Relaxed structures: F-43m InSb(110) on P42/mnm NiF2(110)

2 cells of InSb(110) on 3 of NiF2(110), with [001] along [1-10]; the film is strained by +0.1% and −0.6% in the plane and +0.2% along its normal. The learned potential PET-MAD placed the film on the substrate, for up to three pairs of terminations. DFT then relaxed up to 6 Å on each side of the interface, with the rest of the substrate held and the rest of the film rigid, and the same atoms of each slab alone.

The interface (72 F, 20 In, 36 Ni and 20 Sb atoms), relaxed in r2SCAN+rVV10:
148
Lattice="0 6.5315 0 -9.1733 0 0 0 0 56" pbc="T T F"
F -6.116 0.001 7.156
F -3.058 0.001 7.156
F -0.001 0.001 7.156
Ni -7.645 -0.001 8.295
Ni -4.587 -0.001 8.295
Ni -1.529 -0.001 8.295
F -7.645 2.036 8.341
F -4.587 2.036 8.341
F -1.53 2.036 8.341
F -7.645 4.495 8.337
F -4.587 4.495 8.337
F -1.529 4.495 8.337
Ni -6.116 3.266 8.547
Ni -3.058 3.266 8.547
Ni 0 3.266 8.547
F -6.115 6.53 9.698
F -3.057 6.53 9.698
F 0.001 6.53 9.698
F -6.116 3.268 10.453
F -3.058 3.268 10.453
F 0 3.268 10.453
F -7.643 1.293 11.698
F -4.586 1.293 11.698
F -1.528 1.293 11.698
Ni -7.644 3.265 11.744
Ni -4.587 3.265 11.744
Ni -1.529 3.265 11.744
F -7.643 5.236 11.705
F -4.586 5.236 11.705
F -1.528 5.236 11.705
Ni -6.115 6.53 11.668
Ni -3.057 6.53 11.668
Ni 0.001 6.53 11.668
F -6.115 3.266 12.988
F -3.058 3.266 12.988
F 0 3.266 12.988
F -6.115 0 13.677
F -3.058 0 13.677
F 0 0 13.677
Ni -7.644 0 14.965
Ni -4.587 0 14.965
Ni -1.529 0 14.965
F -7.644 1.977 14.965
F -4.587 1.977 14.965
F -1.529 1.977 14.965
Ni -6.115 3.266 14.965
Ni -3.058 3.266 14.965
Ni 0 3.266 14.965
F -7.644 4.554 14.965
F -4.587 4.554 14.965
F -1.529 4.554 14.965
F -6.115 0 16.253
F -3.058 0 16.253
F 0 0 16.253
F -6.115 3.266 16.942
F -3.058 3.266 16.942
F 0 3.266 16.942
Ni -6.115 0 18.231
Ni -3.058 0 18.231
Ni 0 0 18.231
F -7.644 1.288 18.231
F -4.587 1.288 18.231
F -1.529 1.288 18.231
Ni -7.644 3.266 18.231
Ni -4.587 3.266 18.231
Ni -1.529 3.266 18.231
F -7.644 5.243 18.231
F -4.587 5.243 18.231
F -1.529 5.243 18.231
F -6.115 3.266 19.519
F -3.058 3.266 19.519
F 0 3.266 19.519
F -6.115 0 20.208
F -3.058 0 20.208
F 0 0 20.208
Ni -7.63 0.004 21.512
Ni -4.602 0.004 21.511
Ni -1.529 0.006 21.497
F -7.646 1.98 21.484
F -4.588 1.98 21.485
F -1.53 1.98 21.49
Ni -6.117 3.267 21.494
Ni -3.058 3.264 21.508
Ni -0.002 3.265 21.508
F -7.649 4.556 21.523
F -4.585 4.557 21.523
F -1.531 4.558 21.526
F -9.159 0.027 22.787
F -6.115 0.03 22.84
F -3.072 0.029 22.785
F -6.116 3.205 23.466
F -3.058 3.211 23.505
F -0.002 3.217 23.505
F -1.53 5.212 24.581
F -1.532 1.295 24.71
Ni -7.624 3.217 24.783
Ni -4.608 3.215 24.784
Ni -1.529 3.257 24.803
F -7.698 5.219 24.765
F -4.534 5.218 24.761
Ni -3.023 6.511 24.767
Ni -0.038 6.512 24.772
F -7.687 1.231 24.889
F -4.544 1.23 24.886
Ni -6.116 6.49 24.903
F -6.117 3.214 26.034
F -9.133 3.302 26.124
F -3.097 3.297 26.124
Sb -6.106 6.001 27.539
Sb -1.514 6.237 27.498
In -8.484 4.528 27.936
In -3.724 4.533 27.933
In -6.104 1 29.902
In -1.518 1.04 29.975
Sb -8.395 2.658 30.019
Sb -3.812 2.66 30.016
In -8.398 4.324 32.292
In -3.811 4.324 32.292
Sb -6.104 5.966 32.292
Sb -1.518 5.966 32.292
In -6.104 1.058 34.604
In -1.518 1.058 34.604
Sb -8.398 2.7 34.604
Sb -3.811 2.7 34.604
In -8.398 4.324 36.916
In -3.811 4.324 36.916
Sb -6.104 5.966 36.916
Sb -1.518 5.966 36.916
In -6.104 1.058 39.229
In -1.518 1.058 39.229
Sb -8.398 2.7 39.229
Sb -3.811 2.7 39.229
In -8.398 4.324 41.541
In -3.811 4.324 41.541
Sb -6.104 5.966 41.541
Sb -1.518 5.966 41.541
In -6.104 1.058 43.853
In -1.518 1.058 43.853
Sb -8.398 2.7 43.853
Sb -3.811 2.7 43.853
Sb -6.098 5.916 46.129
Sb -1.512 5.916 46.129
In -8.391 4.268 46.226
In -3.805 4.268 46.226
In -6.108 1.53 47.911
In -1.521 1.53 47.911
Sb -8.398 2.903 48.733
Sb -3.811 2.903 48.733

The strained slab of F-43m InSb(110) alone (20 In and 20 Sb atoms), relaxed in r2SCAN+rVV10:
40
Lattice="0 6.5315 0 -9.1733 0 0 0 0 34.56" pbc="T T F"
Sb -6.111 6.13 6.6
Sb -1.524 6.13 6.601
In -8.404 4.749 7.435
In -3.818 4.749 7.434
In -6.108 0.943 9.109
In -1.522 0.944 9.11
Sb -8.402 2.601 9.224
Sb -3.815 2.601 9.224
In -8.405 4.279 11.5
In -3.818 4.279 11.5
Sb -6.111 5.921 11.5
Sb -1.525 5.921 11.5
In -6.111 1.014 13.812
In -1.525 1.014 13.812
Sb -8.405 2.655 13.812
Sb -3.818 2.655 13.812
In -8.405 4.279 16.124
In -3.818 4.279 16.124
Sb -6.111 5.921 16.124
Sb -1.525 5.921 16.124
In -6.111 1.014 18.436
In -1.525 1.014 18.436
Sb -8.405 2.655 18.436
Sb -3.818 2.655 18.436
In -8.405 4.279 20.748
In -3.818 4.279 20.748
Sb -6.111 5.921 20.748
Sb -1.525 5.921 20.748
In -6.111 1.014 23.061
In -1.525 1.014 23.061
Sb -8.405 2.655 23.061
Sb -3.818 2.655 23.061
Sb -6.105 5.872 25.337
Sb -1.518 5.872 25.337
In -8.398 4.223 25.434
In -3.812 4.223 25.434
In -6.114 1.486 27.119
In -1.528 1.486 27.119
Sb -8.405 2.859 27.94
Sb -3.818 2.859 27.94
